Relaxed structures from a DFT study of a Ge dangling bond (backed by three O) near the interface of nitrided GeO2 on Ge(001)

They can include metastable forms and reference structures, such as a clean host or a free molecule. Learned potentials proposed many of the starting structures, and made any amorphous part.

A reaction's end (Ge125H5N8O56, charge +1), relaxed in r2SCAN:
194
Lattice="11.3532 0 0 0 11.3532 0 0.4159 -0.037 28.0251" pbc="T T T"
O 5.62 11.338 0.041
O 5.718 5.469 0.164
O 0.264 6.12 0.17
Ge 4.577 10.053 0.719
Ge 7.018 6.543 0.768
Ge 1.247 0.959 0.865
Ge 10.703 10.598 0.941
Ge 9.595 3.55 0.986
Ge 4.531 4.401 0.968
Ge 1.573 7.052 1.014
Ge 7.744 1.906 1.113
Ge 5.934 8.457 2.03
Ge 0.192 2.744 2.198
Ge 8.677 5.507 2.222
Ge 0.209 8.67 2.212
Ge 3.015 11.269 2.217
Ge 8.834 0.07 2.29
Ge 5.863 2.834 2.321
Ge 3.007 5.656 2.377
Ge 10.106 7.097 3.526
Ge 7.348 9.876 3.529
Ge 4.423 1.362 3.637
Ge 4.487 7.153 3.634
Ge 1.573 4.177 3.663
Ge 1.65 9.906 3.745
Ge 10.174 1.437 3.796
Ge 7.255 4.249 3.778
Ge 0.159 5.67 5.014
Ge 8.707 8.477 5.027
Ge 5.893 11.284 5
Ge 3.003 2.776 5.086
Ge 5.853 5.72 5.111
Ge 3.068 8.494 5.117
Ge 0.224 11.337 5.148
Ge 8.703 2.839 5.157
Ge 7.272 1.367 6.485
Ge 4.418 4.247 6.481
Ge 10.116 4.291 6.519
Ge 1.607 7.051 6.477
Ge 7.284 7.118 6.517
Ge 4.472 9.928 6.507
Ge 10.119 9.898 6.494
Ge 1.605 1.401 6.566
Ge 0.166 2.846 7.94
Ge 5.844 2.812 7.883
Ge 3.006 5.647 7.93
Ge 8.698 5.697 7.928
Ge 0.192 8.482 7.901
Ge 5.853 8.508 7.946
Ge 3.038 11.327 7.935
Ge 8.692 11.327 7.92
Ge 4.429 1.41 9.332
Ge 7.259 4.256 9.302
Ge 10.121 7.103 9.346
Ge 1.607 9.895 9.349
Ge 7.263 9.935 9.343
Ge 10.085 1.424 9.37
Ge 1.584 4.246 9.361
Ge 4.425 7.071 9.377
Ge 5.833 -0.005 10.746
Ge 3.007 2.813 10.748
Ge 8.679 8.521 10.735
Ge 8.635 2.876 10.773
Ge 5.87 5.641 10.779
Ge 0.169 5.677 10.761
Ge 3.002 8.485 10.821
Ge 0.178 11.328 10.752
Ge 1.596 1.401 12.173
Ge 7.175 1.45 12.171
Ge 4.437 4.191 12.18
Ge 10.055 4.332 12.187
Ge 1.564 7.043 12.241
Ge 7.296 7.108 12.18
Ge 4.447 9.944 12.213
Ge 10.076 9.92 12.163
Ge 8.643 0.065 13.499
Ge 11.471 2.848 13.495
Ge 3.009 -0.006 13.637
Ge 3.048 5.582 13.6
Ge 11.409 8.449 13.613
Ge 5.882 8.501 13.611
Ge 5.734 2.752 13.714
Ge 8.698 5.788 13.697
Ge 10.034 1.472 14.917
Ge 7.239 4.249 14.938
Ge 1.491 9.916 14.902
Ge 1.538 4.167 14.956
Ge 4.461 7.048 14.994
Ge 7.33 9.986 14.978
Ge 4.262 1.352 15.304
Ge 10.041 7.222 15.32
Ge 2.76 8.296 16.183
Ge 11.451 0.037 16.261
Ge 8.805 3.049 16.31
Ge 5.985 5.736 16.398
Ge 0.501 5.881 16.363
Ge 6.059 0.087 16.472
Ge 2.42 2.514 16.609
Ge 9.027 9.214 16.587
O 1.751 7.037 16.93
O 7.345 6.782 16.967
H 9.718 3.955 17.119
N 1.157 1.24 17.265
O 3.498 9.353 17.437
N 10.309 10.348 17.362
Ge 7.259 1.839 17.66
O 11.547 4.855 17.814
O 5.606 2.505 17.903
O 5.276 5.259 17.953
N 2.878 3.585 18.102
N 8.137 9.184 18.249
O 5.795 10.627 18.289
Ge 7.25 7.606 18.514
Ge 4.634 3.769 18.603
Ge 4.636 9.258 18.718
Ge 1.417 0.517 18.912
Ge 1.496 4.459 18.947
O 5.542 7.807 18.854
O 10.901 7.853 19.024
Ge 10.803 9.61 19.022
O 1.133 10.135 19.012
Ge 7.481 10.661 19.207
O 3.088 0.799 19.308
N 7.914 1.107 19.266
O 1.78 6.016 19.695
O 8.349 3.929 19.835
O 7.958 6.756 19.816
O 11.585 0.95 20.116
Ge 0.321 6.838 20.243
O 0.897 3.559 20.302
O 4.861 3.746 20.337
O 4.025 9.611 20.296
O 9.874 10.131 20.454
Ge 8.288 2.349 20.658
Ge 8.717 5.452 20.66
Ge 3.769 11.281 20.676
O 5.267 0.789 20.845
O 10.44 5.705 20.787
O 7.172 9.97 20.778
Ge 11.493 2.296 21.205
Ge 5.283 2.442 21.434
O 0.955 7.859 21.491
O 9.781 2.363 21.588
Ge 8.673 9.8 21.712
O 6.989 2.535 21.851
O 2.684 0.052 22.01
O 7.96 5.535 22.243
O 8.731 8.212 22.388
O 1.057 2.2 22.707
O 4.034 2.559 22.666
H 5.316 10.133 22.923
O 8.697 11.116 22.859
Ge 2.646 1.512 22.994
O 5.916 7.568 22.954
Ge 7.588 7.05 23.058
Ge 1.562 7.457 23.079
O 1.706 5.683 23.245
O 3.157 8.144 23.349
H 5.302 10.58 23.517
O 11.665 8.319 23.964
Ge 4.586 7.433 24.098
O 4.31 5.72 24.417
O 2.932 0.901 24.587
Ge 8.69 11.298 24.623
Ge 2.656 5.188 24.676
O 7.894 6.93 24.749
O 9.441 1.496 24.983
H 7.34 4.085 25.011
O 7.029 -0.018 25.241
O 2.726 3.518 25.2
O 9.445 9.809 25.194
Ge 11.142 9.346 25.267
O 0.458 10.973 25.291
N 8.228 4.182 25.487
O 10.478 5.85 25.639
O 4.939 8.221 25.625
Ge 2.062 0.027 25.832
Ge 8.731 5.869 25.848
O 1.937 6.332 25.788
O 5.082 1.874 26.08
O 2.651 9.766 26.11
Ge 8.97 2.701 26.206
Ge 3.504 2.562 26.516
Ge 11.741 6.61 26.548
Ge 6.433 0.89 26.642
O 11.412 8.341 26.682
Ge 3.921 8.852 26.92
N 2.312 1.266 27.141
O 10.274 3.345 27.218
N 7.829 1.811 27.314
O 8.457 6.721 27.36
H 10.512 10.331 27.592
O 3.793 3.724 27.793
O 3.183 7.55 27.845

A reaction's end (Ge125H5N8O56, charge +1), relaxed in r2SCAN:
194
Lattice="11.3532 0 0 0 11.3532 0 0.4159 -0.037 28.0251" pbc="T T T"
O 5.52 0.038 0.139
O 5.657 5.48 0.174
O 0.135 6.184 0.164
Ge 6.933 6.574 0.803
Ge 4.524 10.073 0.818
Ge 1.186 0.952 0.862
Ge 10.651 10.602 0.943
Ge 4.466 4.406 0.977
Ge 1.498 7.066 0.996
Ge 9.561 3.59 1.052
Ge 7.718 1.937 1.198
Ge 5.888 8.465 2.09
Ge 0.165 2.747 2.215
Ge 8.622 5.543 2.241
Ge 0.169 8.687 2.226
Ge 8.804 0.073 2.316
Ge 2.944 11.295 2.26
Ge 5.809 2.856 2.355
Ge 2.945 5.673 2.371
Ge 10.071 7.11 3.54
Ge 7.324 9.886 3.558
Ge 4.386 1.372 3.664
Ge 1.543 4.181 3.674
Ge 4.428 7.153 3.658
Ge 10.152 1.438 3.815
Ge 7.211 4.275 3.801
Ge 1.606 9.91 3.776
Ge 0.126 5.669 5.019
Ge 8.684 8.485 5.048
Ge 5.865 11.291 5.015
Ge 2.975 2.789 5.103
Ge 5.812 5.734 5.136
Ge 3.032 8.5 5.144
Ge 8.675 2.848 5.161
Ge 0.195 11.345 5.176
Ge 7.255 1.366 6.492
Ge 4.394 4.247 6.499
Ge 10.094 4.289 6.527
Ge 1.579 7.038 6.486
Ge 7.26 7.128 6.53
Ge 4.46 9.929 6.521
Ge 10.101 9.897 6.511
Ge 1.589 1.406 6.582
Ge 5.83 2.809 7.886
Ge 2.986 5.642 7.943
Ge 8.678 5.7 7.928
Ge 0.176 8.471 7.904
Ge 3.029 11.329 7.941
Ge 8.681 11.326 7.928
Ge 0.154 2.85 7.951
Ge 5.847 8.518 7.967
Ge 4.428 1.402 9.337
Ge 7.245 4.253 9.293
Ge 10.111 7.093 9.347
Ge 1.61 9.875 9.333
Ge 10.083 1.414 9.37
Ge 1.58 4.235 9.381
Ge 4.413 7.071 9.374
Ge 7.278 9.93 9.368
Ge 5.846 -0.001 10.749
Ge 8.636 2.88 10.75
Ge 0.183 11.293 10.726
Ge 3.01 2.793 10.763
Ge 5.851 5.635 10.763
Ge 0.17 5.684 10.764
Ge 3.004 8.485 10.821
Ge 8.695 8.5 10.762
Ge 1.614 1.326 12.153
Ge 7.193 1.472 12.156
Ge 4.432 4.2 12.18
Ge 10.061 4.318 12.165
Ge 1.568 7.051 12.245
Ge 7.286 7.071 12.172
Ge 4.481 9.922 12.2
Ge 10.127 9.892 12.178
Ge 8.668 0.053 13.438
Ge 11.47 2.783 13.414
Ge 3.028 5.582 13.594
Ge 5.901 8.475 13.608
Ge 3.076 11.319 13.639
Ge 5.769 2.797 13.699
Ge 8.693 5.752 13.682
Ge 11.477 8.451 13.682
Ge 10.045 1.448 14.861
Ge 1.519 4.084 14.859
Ge 7.349 10.015 14.908
Ge 7.281 4.234 14.996
Ge 4.457 7.031 14.987
Ge 1.643 9.875 14.994
Ge 4.382 1.355 15.241
Ge 9.998 7.194 15.29
Ge 11.561 0.077 16.15
Ge 0.345 5.685 16.246
Ge 8.733 2.865 16.343
Ge 2.767 8.118 16.348
Ge 6.006 5.771 16.401
Ge 2.526 2.529 16.501
Ge 9.05 9.252 16.505
Ge 5.977 11.265 16.497
O 1.696 6.75 16.596
O 7.191 7.028 16.912
N 1.222 1.315 17.194
H 9.664 3.706 17.208
N 10.45 10.309 17.188
O 4.976 10.192 17.52
Ge 7.25 1.58 17.767
O 11.534 4.775 17.799
N 2.967 3.596 18.004
O 5.399 5.243 17.988
O 5.715 2.441 18.105
O 3.216 8.191 18.059
N 8.069 9.378 18.113
Ge 7.314 7.768 18.505
Ge 4.701 3.761 18.602
Ge 4.557 9.019 18.742
Ge 1.556 0.627 18.836
Ge 1.564 4.435 18.842
O 11.219 7.859 18.838
Ge 11.113 9.606 18.768
O 1.394 10.226 18.801
O 3.215 0.935 19.284
N 8.211 1.108 19.32
O 5.759 7.862 19.276
O 8.383 6.844 19.497
Ge 8.449 10.605 19.477
O 1.916 5.971 19.606
O 8.559 3.998 19.792
O 0.434 0.927 20.14
Ge 0.509 6.866 20.133
O 10.045 10.152 20.061
O 0.967 3.579 20.236
O 4.141 9.682 20.302
O 4.81 3.791 20.359
Ge 8.904 5.558 20.509
Ge 3.906 0.005 20.599
Ge 8.466 2.421 20.627
O 7.238 10.098 20.631
O 10.592 5.854 20.832
O 5.405 0.848 20.862
Ge 11.643 2.308 21.181
Ge 5.397 2.515 21.414
O 1.141 7.875 21.406
O 9.938 2.387 21.6
O 7.112 2.679 21.76
O 2.883 0.091 21.997
O 8.001 5.664 22.046
H 5.309 7.46 22.079
Ge 7.343 10.042 22.36
O 8.242 8.515 22.566
O 1.233 2.259 22.674
O 4.218 2.577 22.737
Ge 2.805 1.537 22.985
Ge 7.588 7.009 23.038
O 5.696 7.308 22.959
Ge 1.479 7.429 23.046
H 5.969 10.023 22.987
O 8.387 11.308 22.982
O 1.654 5.654 23.205
O 3.079 8.108 23.428
O 11.542 8.275 23.879
Ge 4.368 7.348 24.31
O 3.003 0.894 24.591
O 4.164 5.647 24.575
Ge 8.627 0.054 24.725
Ge 2.478 5.109 24.691
O 7.589 6.793 24.731
O 9.438 1.558 25.106
O 2.6 3.456 25.214
Ge 11.094 9.376 25.168
O 9.414 9.886 25.16
O 0.491 10.963 25.158
H 7.111 4.067 25.339
O 6.985 -0.013 25.397
N 8.09 4.19 25.572
O 10.288 5.946 25.628
O 4.927 8.225 25.683
Ge 2.063 0.028 25.786
O 1.75 6.284 25.752
Ge 8.554 5.889 25.905
O 2.666 9.773 26.087
O 5.058 1.949 26.154
Ge 8.908 2.753 26.309
Ge 3.439 2.559 26.548
Ge 11.59 6.652 26.543
O 11.368 8.397 26.602
Ge 6.37 0.935 26.753
Ge 3.88 8.887 26.998
N 2.264 1.241 27.134
O 10.219 3.433 27.272
O 8.28 6.848 27.341
N 7.779 1.847 27.403
H 10.483 10.33 27.585
O 3.7 3.756 27.799
O 3.071 7.532 27.763

A reaction's end (Ge125H5N8O56, charge +1), relaxed in r2SCAN:
194
Lattice="11.3532 0 0 0 11.3532 0 0.4159 -0.037 28.0251" pbc="T T T"
O 5.529 0.059 0.167
O 5.675 5.464 0.173
O 0.167 6.181 0.188
Ge 6.961 6.556 0.776
Ge 4.523 10.061 0.762
Ge 1.196 0.954 0.851
Ge 10.657 10.597 0.939
Ge 4.478 4.403 0.974
Ge 1.513 7.071 1.015
Ge 9.567 3.58 1.054
Ge 7.716 1.936 1.194
Ge 5.89 8.461 2.054
Ge 0.173 2.74 2.217
Ge 8.628 5.535 2.246
Ge 0.166 8.685 2.235
Ge 2.957 11.275 2.237
Ge 8.805 0.068 2.312
Ge 5.812 2.853 2.362
Ge 2.959 5.671 2.377
Ge 10.07 7.107 3.538
Ge 7.32 9.874 3.537
Ge 4.381 1.361 3.648
Ge 4.446 7.154 3.643
Ge 1.549 4.178 3.668
Ge 10.155 1.432 3.809
Ge 7.217 4.268 3.802
Ge 1.612 9.912 3.767
Ge 0.128 5.667 5.018
Ge 8.68 8.484 5.045
Ge 5.866 11.284 5.005
Ge 2.976 2.78 5.1
Ge 5.815 5.733 5.137
Ge 3.039 8.498 5.135
Ge 8.68 2.841 5.164
Ge 0.199 11.341 5.177
Ge 7.253 1.36 6.483
Ge 4.393 4.245 6.489
Ge 10.095 4.287 6.524
Ge 1.582 7.039 6.475
Ge 7.261 7.127 6.527
Ge 4.46 9.927 6.513
Ge 10.098 9.895 6.504
Ge 1.589 1.406 6.578
Ge 5.828 2.807 7.886
Ge 2.984 5.641 7.942
Ge 8.678 5.699 7.932
Ge 0.175 8.469 7.903
Ge 3.028 11.327 7.942
Ge 8.677 11.323 7.929
Ge 0.152 2.849 7.956
Ge 5.844 8.517 7.97
Ge 4.426 1.404 9.334
Ge 7.239 4.254 9.289
Ge 10.107 7.093 9.345
Ge 1.606 9.876 9.328
Ge 10.076 1.415 9.365
Ge 1.577 4.237 9.378
Ge 4.408 7.071 9.369
Ge 7.272 9.93 9.367
Ge 0.176 11.295 10.729
Ge 5.841 0.001 10.758
Ge 3.006 2.796 10.768
Ge 8.628 2.879 10.756
Ge 5.845 5.636 10.77
Ge 0.164 5.683 10.772
Ge 2.997 8.486 10.826
Ge 8.69 8.501 10.77
Ge 1.606 1.329 12.151
Ge 7.182 1.478 12.162
Ge 4.428 4.201 12.182
Ge 10.048 4.321 12.165
Ge 1.562 7.053 12.245
Ge 7.276 7.073 12.174
Ge 4.471 9.924 12.2
Ge 10.12 9.896 12.177
Ge 11.46 2.785 13.422
Ge 8.66 0.052 13.451
Ge 3.021 5.587 13.607
Ge 5.889 8.479 13.622
Ge 3.066 11.327 13.646
Ge 5.758 2.802 13.717
Ge 8.678 5.751 13.693
Ge 11.467 8.454 13.691
Ge 10.03 1.457 14.869
Ge 1.51 4.09 14.857
Ge 7.328 10.025 14.915
Ge 7.269 4.238 15.01
Ge 4.447 7.037 14.998
Ge 1.631 9.883 14.991
Ge 4.365 1.363 15.249
Ge 9.974 7.205 15.288
Ge 11.548 0.084 16.166
Ge 0.321 5.688 16.247
Ge 8.711 2.857 16.363
Ge 6.005 5.789 16.419
Ge 2.748 8.132 16.362
Ge 2.503 2.544 16.52
Ge 9.03 9.271 16.528
Ge 5.95 11.263 16.517
O 1.663 6.77 16.56
O 7.189 7.048 16.904
N 1.204 1.325 17.197
H 9.646 3.696 17.226
N 10.442 10.31 17.19
O 4.923 10.158 17.464
Ge 7.215 1.584 17.792
O 11.515 4.76 17.778
O 5.677 2.47 18.034
N 2.943 3.627 18.003
O 5.379 5.259 17.988
O 3.159 8.21 18.071
N 8.046 9.396 18.125
Ge 7.293 7.778 18.516
Ge 4.678 3.778 18.606
Ge 4.519 9.027 18.748
Ge 11.086 9.623 18.795
O 1.363 10.253 18.805
Ge 1.528 0.652 18.854
Ge 1.535 4.458 18.853
O 11.189 7.881 18.867
O 5.715 7.857 19.216
O 3.19 0.964 19.272
N 8.167 1.125 19.343
O 8.369 6.831 19.468
Ge 8.405 10.62 19.507
O 1.866 6 19.594
O 8.526 4.013 19.805
O 0.39 0.957 20.137
O 10.014 10.191 20.072
O 0.954 3.586 20.237
Ge 0.466 6.883 20.174
O 4.101 9.721 20.281
O 4.801 3.792 20.352
Ge 3.883 0.038 20.597
Ge 8.431 2.45 20.65
Ge 8.845 5.579 20.555
O 7.203 10.075 20.651
O 5.381 0.878 20.842
O 10.552 5.849 20.831
Ge 11.607 2.333 21.193
Ge 5.375 2.532 21.434
O 1.127 7.888 21.427
O 9.906 2.399 21.614
O 7.085 2.684 21.793
O 2.828 0.143 21.971
O 7.944 5.646 22.067
Ge 7.415 9.912 22.387
O 8.378 8.415 22.503
O 1.192 2.289 22.684
O 4.189 2.596 22.742
Ge 2.765 1.571 22.986
Ge 7.486 7.018 23.047
O 5.783 7.488 22.966
O 8.402 11.276 22.994
Ge 1.525 7.46 23.066
O 1.66 5.686 23.249
O 3.081 8.154 23.488
H 4.463 10.31 23.548
H 5.135 10.476 23.83
O 11.56 8.275 23.9
Ge 4.514 7.396 24.171
O 4.236 5.69 24.497
O 2.943 0.932 24.593
Ge 8.63 0.016 24.743
Ge 2.572 5.175 24.694
O 7.74 6.829 24.741
O 9.447 1.516 25.13
O 2.652 3.506 25.215
H 7.2 4.071 25.217
Ge 11.094 9.351 25.189
O 9.409 9.853 25.201
O 0.461 10.958 25.192
O 6.989 -0.029 25.421
N 8.15 4.178 25.55
O 10.386 5.871 25.652
O 4.923 8.19 25.684
Ge 2.036 0.036 25.791
O 1.853 6.292 25.827
Ge 8.643 5.873 25.872
O 5.045 1.919 26.145
O 2.643 9.79 26.115
Ge 8.922 2.737 26.302
Ge 3.439 2.569 26.531
Ge 11.659 6.634 26.549
O 11.379 8.373 26.625
Ge 6.369 0.936 26.759
Ge 3.892 8.87 26.94
N 2.25 1.26 27.131
O 10.234 3.394 27.288
N 7.768 1.866 27.408
O 8.375 6.773 27.361
H 10.475 10.306 27.592
O 3.714 3.723 27.826
O 3.123 7.578 27.855
